Relaxed structures: Au(001) on Mo2C(111) (ζ-Fe2N structure)

The metal film is strained to fit the substrate, and the learned potential PET-MAD placed it. DFT then relaxed the substrate's upper half and the film's two nearest planes, with the rest of the film rigid.

The strained film alone (48 Au atoms), relaxed in r2SCAN+rVV10:
48
Lattice="3.8483 6.9775 0 -10.1912 6.9775 0 0 0 27.6044" pbc="T T F"
Au 0.786 1.855 15.714
Au -2.611 4.167 15.697
Au 0.041 4.781 15.688
Au 2.707 5.319 15.706
Au -6.006 6.429 15.697
Au -3.358 7.087 15.699
Au -0.696 7.654 15.693
Au 1.974 8.246 15.705
Au -6.744 9.383 15.704
Au -4.088 10.001 15.693
Au -1.416 10.537 15.712
Au -4.832 12.898 15.689
Au -0.914 3.002 17.784
Au 1.745 3.586 17.774
Au -4.304 5.315 17.766
Au -1.648 5.919 17.779
Au 1.015 6.491 17.773
Au 3.67 7.074 17.772
Au -7.71 7.645 17.763
Au -5.055 8.219 17.762
Au -2.396 8.819 17.781
Au 0.275 9.388 17.779
Au -5.779 11.132 17.765
Au -3.122 11.718 17.786
Au 0.79 1.834 19.863
Au -2.607 4.159 19.863
Au 0.053 4.741 19.863
Au 2.714 5.322 19.863
Au -6.004 6.485 19.863
Au -3.344 7.067 19.863
Au -0.683 7.648 19.863
Au 1.978 8.23 19.863
Au -6.741 9.393 19.863
Au -4.08 9.974 19.863
Au -1.42 10.555 19.863
Au -4.817 12.881 19.863
Au -0.909 2.996 21.913
Au 1.752 3.578 21.913
Au -4.306 5.322 21.913
Au -1.645 5.904 21.913
Au 1.016 6.485 21.913
Au 3.676 7.067 21.913
Au -7.703 7.648 21.913
Au -5.042 8.23 21.913
Au -2.382 8.811 21.913
Au 0.279 9.393 21.913
Au -5.779 11.137 21.913
Au -3.118 11.718 21.913

The substrate's slab alone (24 C and 48 Mo atoms), relaxed in r2SCAN+rVV10:
72
Lattice="3.8483 6.9775 0 -10.1912 6.9775 0 0 0 27.6044" pbc="T T F"
Mo -7.443 7.814 5.5
Mo -0.423 7.814 5.5
C -2.832 2.102 6.064
C -4.445 5.329 6.086
C 2.575 5.329 6.086
Mo -4.638 7.441 6.064
Mo 2.382 7.441 6.064
C -6.003 9.079 6.064
Mo -2.413 5.487 6.278
Mo -5.585 12.465 6.278
Mo -6.471 5.262 6.608
Mo 0.549 5.262 6.608
C 0.608 3.217 6.891
Mo -4.332 3.382 6.91
C -2.564 10.195 6.891
Mo -7.503 10.36 6.91
C -7.948 6.743 7.039
C -0.928 6.743 7.039
Mo -1.437 3.144 7.264
Mo -4.608 10.121 7.264
Mo -9.464 8.181 7.472
Mo -2.444 8.181 7.472
Mo -6.464 7.887 8.03
Mo 0.555 7.887 8.03
Mo -4.332 6.031 8.271
Mo 2.688 6.031 8.271
Mo -1.433 5.739 8.809
Mo -4.605 12.717 8.809
Mo 0.778 3.809 9.06
Mo -2.394 10.787 9.06
C -1.3 3.682 9.286
C -9.906 7.17 9.286
C -2.886 7.17 9.286
C -4.472 10.659 9.286
Mo -3.379 3.549 9.51
Mo -6.55 10.526 9.51
Mo -1.112 1.666 9.886
Mo -4.284 8.643 9.886
C -4.833 4.955 10.084
C 2.187 4.955 10.084
C -6.38 8.507 10.08
C 0.64 8.507 10.08
Mo -8.471 8.344 10.326
Mo -1.451 8.344 10.326
Mo -6.247 6.443 10.541
Mo 0.773 6.443 10.541
Mo -3.374 6.126 11.071
Mo -6.545 13.104 11.071
Mo -1.236 4.291 11.323
Mo -4.407 11.268 11.323
Mo -5.257 3.983 11.906
Mo 1.763 3.983 11.906
Mo -6.258 9.029 12.103
Mo 0.762 9.029 12.103
C -6.771 5.434 12.305
C 0.249 5.434 12.305
Mo -0.192 1.814 12.451
Mo -3.364 8.792 12.451
C -8.301 8.95 12.482
C -1.281 8.95 12.482
Mo -8.248 6.905 12.749
Mo -1.228 6.905 12.749
Mo -5.283 6.684 13.075
Mo 1.736 6.684 13.075
C -1.685 3.109 13.291
Mo -3.065 4.732 13.288
C -3.254 6.839 13.262
C 3.765 6.839 13.262
C -4.857 10.086 13.291
Mo -6.236 11.71 13.288
Mo -0.244 4.371 13.855
Mo -3.416 11.349 13.855

The strained film alone (48 Au atoms), relaxed in r2SCAN+rVV10:
48
Lattice="3.8483 6.9775 0 -10.1912 6.9775 0 0 0 27.6044" pbc="T T F"
Au -1.69 2.234 16.011
Au 0.971 2.816 16.011
Au -5.087 4.56 16.011
Au -2.426 5.141 16.011
Au 0.234 5.723 16.011
Au 2.895 6.304 16.011
Au -8.484 6.886 16.011
Au -5.823 7.467 16.011
Au -3.163 8.049 16.011
Au -0.502 8.63 16.011
Au -6.56 10.375 16.011
Au -3.899 10.956 16.011
Au 0.009 1.074 18.08
Au -3.388 3.399 18.08
Au -0.727 3.981 18.08
Au 1.934 4.562 18.08
Au -6.785 5.725 18.08
Au -4.124 6.307 18.08
Au -1.464 6.888 18.08
Au 1.197 7.47 18.08
Au -7.521 8.632 18.08
Au -4.861 9.214 18.08
Au -2.2 9.795 18.08
Au -5.597 12.121 18.08
Au -1.686 2.242 20.164
Au 0.975 2.823 20.164
Au -5.083 4.568 20.164
Au -2.422 5.149 20.164
Au 0.239 5.731 20.164
Au 2.899 6.312 20.164
Au -8.48 6.894 20.164
Au -5.819 7.475 20.164
Au -3.158 8.056 20.164
Au -0.498 8.638 20.164
Au -6.556 10.382 20.164
Au -3.895 10.964 20.164
Au 0.013 1.079 22.214
Au -3.384 3.405 22.214
Au -0.723 3.986 22.214
Au 1.937 4.568 22.214
Au -6.781 5.731 22.214
Au -4.121 6.312 22.214
Au -1.46 6.894 22.214
Au 1.201 7.475 22.214
Au -7.518 8.638 22.214
Au -4.857 9.219 22.214
Au -2.196 9.801 22.214
Au -5.594 12.127 22.214
